Relaxed surfaces of Li4Sr2CaSi2N6 (Cm)

Miller indices refer to the conventional cell with roughly a = 6.1 Å, b = 10.2 Å, c = 5.9 Å, beta = 94.0°. A slab's termination, or an adsorbate's site, needn't be the most stable one. Unless it was free, the lattice is the bulk crystal's, which may come from another functional.

A (11-1) slab (3 Ca, 12 Li, 18 N, 6 Si and 6 Sr atoms), relaxed in r2SCAN with the first 15 atoms held:
45
Lattice="6.0786 0 0 2.9112 7.614 0 0 0 28.3263" pbc="T T F"
Li 2.599 5.588 12.508
Li 7.074 3.816 12.819
Sr 0.413 0.876 12.987
N 5.081 3.1 13.111
N 4.344 5.913 13.413
Ca 6.327 7.133 13.77
N 2.536 1.847 14.014
Si 5.162 4.547 14.159
Si 4.156 2.295 14.482
N 6.829 4.963 14.533
Li 2.013 3.488 14.982
N 4.996 0.906 15.122
N 4.245 3.773 15.539
Sr 2.989 6.294 15.573
Li 1.574 1.27 15.818
Li 4.447 0.303 8.047
Sr 3.641 4.321 8.895
N 8.339 6.528 9.06
Li 4.378 7.033 9.241
N 4.636 1.718 9.366
Ca 6.49 2.972 9.89
N 5.641 5.328 9.937
Si 5.465 0.35 10.125
Si 7.31 5.736 10.322
N 1.015 0.775 10.567
N 2.101 4.322 10.93
Li 5.196 6.788 11.271
Sr 3.206 2.028 11.466
N 7.397 7.166 11.451
Li 4.602 4.622 11.813
Li 5.488 2.108 16.624
Li 3.917 0.31 16.904
N 4.858 7.293 17.125
Sr 6.262 4.994 17.153
N 1.136 2.474 17.594
Ca 3.126 3.705 17.932
N 2.308 6.015 17.889
Si 2.004 1.084 18.283
Si 3.88 6.457 18.439
N 3.689 1.47 18.601
Li 7.787 7.463 19.049
N 4.715 5.082 19.146
N 0.983 0.274 19.515
Sr 5.69 2.556 19.654
Li 4.901 6.49 20.492

A (131) slab (4 Ca, 16 Li, 24 N, 8 Si and 8 Sr atoms), relaxed in r2SCAN with the first 27 atoms held:
60
Lattice="8.2466 0 0 1.9658 8.6015 0 0 0 25.2822" pbc="T T F"
Li 7.211 4.969 10.921
N 3.588 8.542 10.892
N 2.69 3.538 11.117
N 5.58 6.34 11.097
Sr 7.367 0.295 11.245
Ca 4.887 2.696 11.214
N 4.557 0.199 11.415
N 7.373 2.9 11.372
Sr 2.985 6.074 11.479
N 8.46 6.493 11.575
Li 9.09 3.764 11.831
Si 6.884 7.12 12.039
Li 2.557 0.984 12.285
Li 5.475 5.365 12.997
Si 7.165 2.79 13.1
N 5.561 3.314 13.54
Li 2.903 8.342 13.57
N 7.553 1.112 13.745
N 6.628 6.911 13.766
Sr 3.059 3.668 13.894
Ca 8.826 6.069 13.862
N 3.066 6.273 14.021
Sr 4.958 0.846 14.127
N 8.496 3.573 14.063
N 2.187 1.264 14.223
Li 4.782 7.138 14.48
Si 0.611 1.891 14.687
Li 8.097 7.358 7.55
Li 3.296 1.601 8.151
N 7.933 5.343 8.153
Si 1.186 4.681 8.32
N 1.597 3.032 8.533
Sr 5.422 5.631 8.488
Ca 2.918 7.996 8.55
Sr 7.122 2.534 8.551
N 7.013 0.035 8.734
N 5.347 8.159 8.724
N 4.566 3.13 8.919
N 2.63 5.451 8.857
Li 5.127 0.329 9.2
Si 3.038 3.725 9.414
Li 8.573 6.717 9.614
Li 1.449 2.021 10.348
Si 5.183 8.034 10.442
Li 6.473 4.26 14.969
Li 7.334 0.195 15.506
Si 2.792 6.228 15.718
N 9.504 6.769 16.238
N 8.601 1.609 16.428
N 3.238 4.554 16.416
Ca 2.654 0.857 16.496
N 4.986 1.017 16.6
N 4.239 6.994 16.587
Li 4.728 2.958 16.664
Si 4.682 5.349 16.849
Sr 7.1 7.2 16.752
Sr 8.872 4.118 16.864
N 6.176 4.657 16.959
Li 6.693 1.799 17.076
Li 2.316 8.118 17.264
